Relaxed surfaces of BaCu (P63/mmc)

Miller indices refer to the conventional cell with roughly a = 4.4 Å, c = 16.9 Å. A slab's termination, or an adsorbate's site, needn't be the most stable one. Unless it was free, the lattice is the bulk crystal's, which may come from another functional.

A (0001) slab (4 Ba and 4 Cu atoms), relaxed in RPBE:
8
Lattice="4.4271 0 0 -2.2136 3.834 0 0 0 28.0585" pbc="T T F"
Ba 0 2.556 7.611
Cu 0 0 9.721
Cu 2.214 1.278 9.723
Ba 0 2.556 11.911
Ba 2.214 1.278 16.147
Cu 0 0 18.337
Cu 0 2.556 18.335
Ba 2.214 1.278 20.448

A (0001) slab with CO2H added as an adsorbate (12 Ba, 1 C, 12 Cu, 1 H and 2 O atoms), relaxed in RPBE with the first 12 atoms held:
28
Lattice="0 7.668 0 -6.6407 3.834 0 0 0 28.0585" pbc="T T F"
Ba -4.427 2.556 6.361
Ba 0 2.556 6.361
Ba -2.214 6.39 6.361
Cu 0 0 8.471
Cu -2.214 1.278 8.473
Cu -2.214 3.834 8.471
Cu -4.427 5.112 8.473
Cu 0 5.112 8.473
Cu -4.427 7.668 8.471
Ba -4.427 2.556 10.661
Ba 0 2.556 10.661
Ba -2.214 6.39 10.661
Ba -4.409 5.106 14.929
Ba -6.626 8.92 14.922
Ba -2.193 8.921 14.922
Cu -4.412 10.191 17.037
Cu -2.189 3.814 17.07
Cu -6.616 6.369 17.112
Cu -2.202 6.365 17.117
Cu -4.407 7.641 17.124
Cu -6.629 11.48 17.07
Ba -2.223 1.315 19.223
Ba -4.418 4.938 19.246
Ba -6.588 8.993 19.214
C -4.156 2.697 21.178
O -5.388 10.608 21.31
O -3.611 9.515 22.144
H -4.327 9.273 22.782

A (0001) slab with CO2H added as an adsorbate (12 Ba, 1 C, 12 Cu, 1 H and 2 O atoms), relaxed in RPBE with the first 12 atoms held:
28
Lattice="0 7.668 0 -6.6407 3.834 0 0 0 28.0585" pbc="T T F"
Ba -4.427 2.556 6.361
Ba 0 2.556 6.361
Ba -2.214 6.39 6.361
Cu 0 0 8.471
Cu -2.214 1.278 8.473
Cu -2.214 3.834 8.471
Cu -4.427 5.112 8.473
Cu 0 5.112 8.473
Cu -4.427 7.668 8.471
Ba -4.427 2.556 10.661
Ba 0 2.556 10.661
Ba -2.214 6.39 10.661
Ba -4.399 5.096 14.921
Ba -6.622 8.91 14.918
Ba -2.207 8.931 14.919
Cu -6.622 11.477 16.995
Cu -2.195 3.806 17.126
Cu -6.624 6.37 17.093
Cu -2.2 6.362 17.081
Cu -4.41 7.645 17.126
Cu -4.405 10.195 17.093
Ba -2.109 8.855 19.213
Ba -6.636 9.022 19.21
Ba -4.493 5.036 19.25
O -0.176 7.533 20.837
C -5.941 4.148 21.645
O -6.303 3.899 22.962
H -5.583 4.274 23.5

A (0001) slab with CO2H added as an adsorbate (12 Ba, 1 C, 12 Cu, 1 H and 2 O atoms), relaxed in RPBE with the first 12 atoms held:
28
Lattice="0 7.668 0 -6.6407 3.834 0 0 0 28.0585" pbc="T T F"
Ba -4.427 2.556 6.361
Ba 0 2.556 6.361
Ba -2.214 6.39 6.361
Cu 0 0 8.471
Cu -2.214 1.278 8.473
Cu -2.214 3.834 8.471
Cu -4.427 5.112 8.473
Cu 0 5.112 8.473
Cu -4.427 7.668 8.471
Ba -4.427 2.556 10.661
Ba 0 2.556 10.661
Ba -2.214 6.39 10.661
Ba -2.116 1.31 14.922
Ba -4.341 5.161 14.928
Ba -6.564 8.982 14.922
Cu -4.343 2.588 17.005
Cu -6.558 3.867 17.101
Cu -2.122 3.869 17.088
Cu -6.554 6.419 17.125
Cu -2.126 6.425 17.125
Cu -4.34 7.696 17.089
Ba -2.217 1.361 19.221
Ba -6.491 8.999 19.206
Ba -4.347 5.051 19.264
O -4.212 2.514 20.794
C -4.958 3.255 21.503
O -5.767 10.124 22.343
H -6.312 10.752 22.851

A (0001) slab with CO2H added as an adsorbate (12 Ba, 1 C, 12 Cu, 1 H and 2 O atoms), relaxed in RPBE with the first 12 atoms held:
28
Lattice="0 7.668 0 -6.6407 3.834 0 0 0 28.0585" pbc="T T F"
Ba -4.427 2.556 6.361
Ba 0 2.556 6.361
Ba -2.214 6.39 6.361
Cu 0 0 8.471
Cu -2.214 1.278 8.473
Cu -2.214 3.834 8.471
Cu -4.427 5.112 8.473
Cu 0 5.112 8.473
Cu -4.427 7.668 8.471
Ba -4.427 2.556 10.661
Ba 0 2.556 10.661
Ba -2.214 6.39 10.661
Ba -2.205 1.37 14.921
Ba -4.433 5.23 14.922
Ba -0.002 5.216 14.929
Cu -4.429 2.663 17.034
Cu -2.204 3.948 17.045
Cu -0.001 0.11 17.115
Cu -6.636 6.502 17.122
Cu -2.209 6.501 17.123
Cu -4.427 7.775 17.116
Ba -2.27 1.489 19.196
Ba -4.37 5.121 19.199
Ba -6.582 9.092 19.277
O -4.871 10.107 21.196
O -2.898 3.544 21.255
C -3.895 2.978 21.811
H -3.92 2.953 22.927

A (0001) slab with CO2H added as an adsorbate (12 Ba, 1 C, 12 Cu, 1 H and 2 O atoms), relaxed in RPBE with the first 12 atoms held:
28
Lattice="0 7.668 0 -6.6407 3.834 0 0 0 28.0585" pbc="T T F"
Ba -4.427 2.556 6.361
Ba 0 2.556 6.361
Ba -2.214 6.39 6.361
Cu 0 0 8.471
Cu -2.214 1.278 8.473
Cu -2.214 3.834 8.471
Cu -4.427 5.112 8.473
Cu 0 5.112 8.473
Cu -4.427 7.668 8.471
Ba -4.427 2.556 10.661
Ba 0 2.556 10.661
Ba -2.214 6.39 10.661
Ba -2.211 1.304 14.924
Ba -4.426 5.115 14.92
Ba -6.637 8.949 14.92
Cu -2.211 6.395 17.041
Cu -4.42 2.567 17.116
Cu -0.002 2.567 17.116
Cu -6.633 3.848 17.069
Cu -2.211 3.844 17.13
Cu -4.43 7.682 17.071
Ba -4.4 5.201 19.223
Ba -0.022 5.202 19.222
Ba -2.21 8.827 19.232
O -3.335 6.799 21.255
O -1.072 6.811 21.255
C -2.203 6.697 21.83
H -2.202 6.513 22.931

A (0001) slab (12 Ba and 12 Cu atoms), relaxed in RPBE with the first 12 atoms held:
24
Lattice="0 7.668 0 -6.6407 3.834 0 0 0 28.0585" pbc="T T F"
Ba -4.427 2.556 6.361
Ba 0 2.556 6.361
Ba -2.214 6.39 6.361
Cu 0 0 8.471
Cu -2.214 1.278 8.473
Cu -2.214 3.834 8.471
Cu -4.427 5.112 8.473
Cu 0 5.112 8.473
Cu -4.427 7.668 8.471
Ba -4.427 2.556 10.661
Ba 0 2.556 10.661
Ba -2.214 6.39 10.661
Ba -2.212 1.287 14.912
Ba -4.425 5.121 14.911
Ba -6.639 8.955 14.91
Cu -4.424 2.566 17.085
Cu -6.638 3.845 17.076
Cu -2.212 3.845 17.091
Cu -6.64 6.4 17.085
Cu -2.212 6.398 17.07
Cu -4.426 7.679 17.076
Ba -2.211 1.294 19.188
Ba -4.426 5.126 19.186
Ba -6.637 8.96 19.185

A (0001) slab with O added as an adsorbate (12 Ba, 12 Cu and 1 O atoms), relaxed in RPBE with the first 12 atoms held:
25
Lattice="0 7.668 0 -6.6407 3.834 0 0 0 28.0585" pbc="T T F"
Ba -4.427 2.556 6.361
Ba 0 2.556 6.361
Ba -2.214 6.39 6.361
Cu 0 0 8.471
Cu -2.214 1.278 8.473
Cu -2.214 3.834 8.471
Cu -4.427 5.112 8.473
Cu 0 5.112 8.473
Cu -4.427 7.668 8.471
Ba -4.427 2.556 10.661
Ba 0 2.556 10.661
Ba -2.214 6.39 10.661
Ba -2.207 1.274 14.945
Ba -4.427 5.12 14.945
Ba -0.007 5.108 14.945
Cu -4.427 2.556 16.917
Cu -0.018 0.011 17.052
Cu 0 2.556 17.118
Cu -2.195 3.845 17.052
Cu -2.214 6.39 17.118
Cu -4.427 7.647 17.052
Ba -2.417 1.395 19.352
Ba -4.427 4.877 19.352
Ba -6.438 9.063 19.352
O -4.427 2.556 20.045

A (0001) slab with O2H added as an adsorbate (12 Ba, 12 Cu, 1 H and 2 O atoms), relaxed in RPBE with the first 12 atoms held:
27
Lattice="0 7.668 0 -6.6407 3.834 0 0 0 28.0585" pbc="T T F"
Ba -4.427 2.556 6.361
Ba 0 2.556 6.361
Ba -2.214 6.39 6.361
Cu 0 0 8.471
Cu -2.214 1.278 8.473
Cu -2.214 3.834 8.471
Cu -4.427 5.112 8.473
Cu 0 5.112 8.473
Cu -4.427 7.668 8.471
Ba -4.427 2.556 10.661
Ba 0 2.556 10.661
Ba -2.214 6.39 10.661
Ba -2.174 1.311 14.947
Ba -4.391 5.162 15.008
Ba -6.617 8.974 15.008
Cu -4.39 2.591 16.995
Cu -6.614 3.875 16.963
Cu -2.177 3.886 17.125
Cu -2.215 6.409 17.09
Cu -6.609 6.467 17.09
Cu -4.406 7.695 17.126
Ba -2.126 1.289 19.366
Ba -4.605 4.864 19.56
Ba -6.462 9.316 19.562
O -0.131 0.137 20.106
O -4.055 2.403 20.755
H -4.186 2.482 21.714

A (0001) slab with OH added as an adsorbate (12 Ba, 12 Cu, 1 H and 1 O atoms), relaxed in RPBE with the first 12 atoms held:
26
Lattice="0 7.668 0 -6.6407 3.834 0 0 0 28.0585" pbc="T T F"
Ba -4.427 2.556 6.361
Ba 0 2.556 6.361
Ba -2.214 6.39 6.361
Cu 0 0 8.471
Cu -2.214 1.278 8.473
Cu -2.214 3.834 8.471
Cu -4.427 5.112 8.473
Cu 0 5.112 8.473
Cu -4.427 7.668 8.471
Ba -4.427 2.556 10.661
Ba 0 2.556 10.661
Ba -2.214 6.39 10.661
Ba -4.4 5.108 14.91
Ba -2.22 8.942 14.91
Ba -6.631 8.971 14.91
Cu -6.63 6.396 16.937
Cu -4.417 2.562 17.118
Cu -6.63 3.832 17.067
Cu -2.21 3.844 17.067
Cu -2.203 6.396 17.118
Cu -4.41 7.678 17.067
Ba -2.069 1.362 19.25
Ba -4.55 5.196 19.25
Ba -6.63 8.798 19.25
O -6.63 6.397 20.54
H -6.629 6.397 21.513

A (0001) slab with H added as an adsorbate (12 Ba, 12 Cu and 1 H atoms), relaxed in RPBE with the first 12 atoms held:
25
Lattice="0 7.668 0 -6.6407 3.834 0 0 0 28.0585" pbc="T T F"
Ba -4.427 2.556 6.361
Ba 0 2.556 6.361
Ba -2.214 6.39 6.361
Cu 0 0 8.471
Cu -2.214 1.278 8.473
Cu -2.214 3.834 8.471
Cu -4.427 5.112 8.473
Cu 0 5.112 8.473
Cu -4.427 7.668 8.471
Ba -4.427 2.556 10.661
Ba 0 2.556 10.661
Ba -2.214 6.39 10.661
Ba -2.151 1.242 14.92
Ba -4.374 5.093 14.92
Ba -6.598 8.91 14.92
Cu -4.372 2.524 16.969
Cu -6.598 3.809 17.074
Cu -2.145 3.809 17.074
Cu -6.585 6.358 17.115
Cu -2.158 6.358 17.115
Cu -4.371 7.621 17.074
Ba -2.284 1.319 19.231
Ba -4.37 4.931 19.232
Ba -6.455 8.987 19.232
H -4.369 2.522 20.406

A (0001) slab with H added as an adsorbate (12 Ba, 12 Cu and 1 H atoms), relaxed in RPBE with the first 12 atoms held:
25
Lattice="0 7.668 0 -6.6407 3.834 0 0 0 28.0585" pbc="T T F"
Ba -4.427 2.556 6.361
Ba 0 2.556 6.361
Ba -2.214 6.39 6.361
Cu 0 0 8.471
Cu -2.214 1.278 8.473
Cu -2.214 3.834 8.471
Cu -4.427 5.112 8.473
Cu 0 5.112 8.473
Cu -4.427 7.668 8.471
Ba -4.427 2.556 10.661
Ba 0 2.556 10.661
Ba -2.214 6.39 10.661
Ba -2.245 1.296 14.926
Ba -4.427 5.075 14.926
Ba -6.609 8.964 14.926
Cu 0 2.556 17.038
Cu -2.214 6.39 17.038
Cu -0.017 0.01 17.051
Cu -2.197 3.844 17.051
Cu -4.427 7.648 17.051
Cu -4.427 2.556 17.274
H -4.427 2.556 19.1
Ba -2.212 1.277 19.193
Ba -4.427 5.113 19.193
Ba -0.001 5.111 19.193

A (0001) slab with Cl added as an adsorbate (12 Ba, 1 Cl and 12 Cu atoms), relaxed in RPBE with the first 12 atoms held:
25
Lattice="0 7.668 0 -6.6407 3.834 0 0 0 28.0585" pbc="T T F"
Ba -4.427 2.556 6.361
Ba 0 2.556 6.361
Ba -2.214 6.39 6.361
Cu 0 0 8.471
Cu -2.214 1.278 8.473
Cu -2.214 3.834 8.471
Cu -4.427 5.112 8.473
Cu 0 5.112 8.473
Cu -4.427 7.668 8.471
Ba -4.427 2.556 10.661
Ba 0 2.556 10.661
Ba -2.214 6.39 10.661
Ba -2.205 1.273 14.916
Ba -4.427 5.122 14.916
Ba -0.009 5.107 14.916
Cu -4.427 2.556 17.006
Cu -0.004 0.002 17.086
Cu 0 2.556 17.114
Cu -2.21 3.836 17.086
Cu -2.214 6.39 17.114
Cu -4.427 7.664 17.086
Ba -2.292 1.323 19.217
Ba -4.427 5.021 19.217
Ba -6.562 8.991 19.217
Cl -4.427 2.556 21.234

A (0001) slab with Cl added as an adsorbate (12 Ba, 1 Cl and 12 Cu atoms), relaxed in RPBE with the first 12 atoms held:
25
Lattice="0 7.668 0 -6.6407 3.834 0 0 0 28.0585" pbc="T T F"
Ba -4.427 2.556 6.361
Ba 0 2.556 6.361
Ba -2.214 6.39 6.361
Cu 0 0 8.471
Cu -2.214 1.278 8.473
Cu -2.214 3.834 8.471
Cu -4.427 5.112 8.473
Cu 0 5.112 8.473
Cu -4.427 7.668 8.471
Ba -4.427 2.556 10.661
Ba 0 2.556 10.661
Ba -2.214 6.39 10.661
Ba -2.214 1.278 14.924
Ba -4.421 5.12 14.921
Ba -0.004 5.103 14.921
Cu -0.003 0.002 17.059
Cu -4.423 2.554 17.059
Cu -0.002 2.55 17.106
Cu -2.217 3.829 17.108
Cu -2.21 6.395 17.106
Cu -4.425 7.673 17.108
Ba -2.213 1.278 19.199
Ba -4.462 5.052 19.229
Ba -6.606 9.006 19.229
Cl -5.537 3.197 21.418

A (0001) slab with H added as an adsorbate (12 Ba, 12 Cu and 1 H atoms), relaxed in RPBE with the first 15 atoms held:
25
Lattice="0 7.668 0 -6.6407 3.834 0 0 0 28.0585" pbc="T T F"
Ba -4.427 2.556 6.361
Ba 0 2.556 6.361
Ba -2.214 6.39 6.361
Cu 0 0 8.471
Cu -2.214 1.278 8.473
Cu -2.214 3.834 8.471
Cu -4.427 5.112 8.473
Cu 0 5.112 8.473
Cu -4.427 7.668 8.471
Ba -4.427 2.556 10.661
Ba 0 2.556 10.661
Ba -2.214 6.39 10.661
Ba -2.214 1.278 14.897
Ba -4.427 5.112 14.897
Ba 0 5.112 14.897
Cu -0.012 0.007 17.027
Cu 0 2.556 17.021
Cu -2.202 3.841 17.027
Cu -2.214 6.39 17.021
Cu -4.427 7.654 17.027
Cu -4.427 2.556 17.238
H -4.427 2.556 19.064
Ba -2.213 1.278 19.168
Ba -4.427 5.112 19.168
Ba 0 5.112 19.168

A (0001) slab with S added as an adsorbate (12 Ba, 12 Cu and 1 S atoms), relaxed in RPBE with the first 12 atoms held:
25
Lattice="0 7.668 0 -6.6407 3.834 0 0 0 28.0585" pbc="T T F"
Ba -4.427 2.556 6.361
Ba 0 2.556 6.361
Ba -2.214 6.39 6.361
Cu 0 0 8.471
Cu -2.214 1.278 8.473
Cu -2.214 3.834 8.471
Cu -4.427 5.112 8.473
Cu 0 5.112 8.473
Cu -4.427 7.668 8.471
Ba -4.427 2.556 10.661
Ba 0 2.556 10.661
Ba -2.214 6.39 10.661
Ba -2.212 1.277 14.948
Ba -4.427 5.113 14.948
Ba -0.001 5.111 14.948
Cu -4.427 2.556 17.002
Cu -0.005 0.003 17.073
Cu 0 2.556 17.109
Cu -2.208 3.837 17.073
Cu -2.214 6.39 17.109
Cu -4.427 7.662 17.073
Ba -2.289 1.321 19.3
Ba -4.427 5.025 19.3
Ba -6.565 8.989 19.3
S -4.427 2.556 20.923

A (0001) slab with N added as an adsorbate (12 Ba, 12 Cu and 1 N atoms), relaxed in RPBE with the first 15 atoms held:
25
Lattice="0 7.668 0 -6.6407 3.834 0 0 0 28.0585" pbc="T T F"
Ba -4.427 2.556 6.361
Ba 0 2.556 6.361
Ba -2.214 6.39 6.361
Cu 0 0 8.471
Cu -2.214 1.278 8.473
Cu -2.214 3.834 8.471
Cu -4.427 5.112 8.473
Cu 0 5.112 8.473
Cu -4.427 7.668 8.471
Ba -4.427 2.556 10.661
Ba 0 2.556 10.661
Ba -2.214 6.39 10.661
Ba -2.214 1.278 14.897
Ba -4.427 5.112 14.897
Ba 0 5.112 14.897
Cu -0.043 0.025 16.979
Cu -2.17 3.859 16.979
Cu -4.427 7.618 16.979
Cu 0 2.556 17.071
Cu -2.213 6.39 17.071
Cu -4.427 2.556 17.186
N -4.427 2.556 19.2
Ba -2.311 1.334 19.313
Ba -4.427 4.999 19.313
Ba -6.543 9.002 19.313
